Relaxed crystal structures

BaLaGaHfO6 (R3), relaxed in r2SCAN:
{"group": "R3", "cell": {"a": 5.715, "c": 13.926}, "sites": [["Ba", "3a", 0, 0, 0.25], ["La", "3a", 0, 0, 0.7438], ["Ga", "3a", 0, 0, 0.5004], ["Hf", "3a", 0, 0, -0.0004], ["O", "9b", 0.5277, 0.9901, 0.2519], ["O", "9b", 0.435, 0.0063, 0.7527]]}

Ba2GaHfO5F (I4mm), relaxed in r2SCAN:
{"group": "I4mm", "cell": {"a": 5.704, "c": 8.481}, "sites": [["Ba", "4b", 0, 0.5, 0.245], ["Hf", "2a", 0, 0, 0.0088], ["Ga", "2a", 0, 0, 0.471], ["O", "2a", 0, 0, 0.2429], ["F", "2a", 0, 0, 0.7496], ["O", "8c", 0.2562, 0.2562, 0.9926]]}

RaBaGaTaO6 (F-43m), relaxed in r2SCAN:
{"group": "F-43m", "cell": {"a": 8.12}, "sites": [["Ba", "4c", 0.25, 0.25, 0.25], ["Ra", "4d", 0.75, 0.75, 0.75], ["Ga", "4b", 0.5, 0.5, 0.5], ["Ta", "4a", 0, 0, 0], ["O", "24f", 0.2474, 0, 0]]}

Ba2GaTaO6 (Fm-3m), relaxed in PBE0:
{"group": "Fm-3m", "cell": {"a": 8.049}, "sites": [["Ba", "8c", 0.25, 0.25, 0.25], ["Ga", "4b", 0.5, 0.5, 0.5], ["Ta", "4a", 0, 0, 0], ["O", "24e", 0.2478, 0, 0]]}

Ba2GaTaO6 (P63mc), relaxed in r2SCAN:
{"group": "P6_3mc", "cell": {"a": 5.748, "c": 18.795}, "sites": [["Ba", "2a", 0, 0, 0], ["Ba", "2b", "1/3", "2/3", 0.1366], ["Ba", "2b", "1/3", "2/3", 0.3678], ["Ba", "2b", "1/3", "2/3", 0.7491], ["Ga", "2a", 0, 0, 0.1748], ["Ta", "2a", 0, 0, 0.3194], ["Ta", "2b", "1/3", "2/3", 0.5582], ["Ga", "2b", "1/3", "2/3", 0.9397], ["O", "6c", 0.5018, 0.4982, -0.0007], ["O", "6c", 0.8311, 0.1689, 0.1213], ["O", "6c", 0.1524, 0.8476, 0.25], ["O", "6c", 0.8327, 0.1673, 0.3765]]}
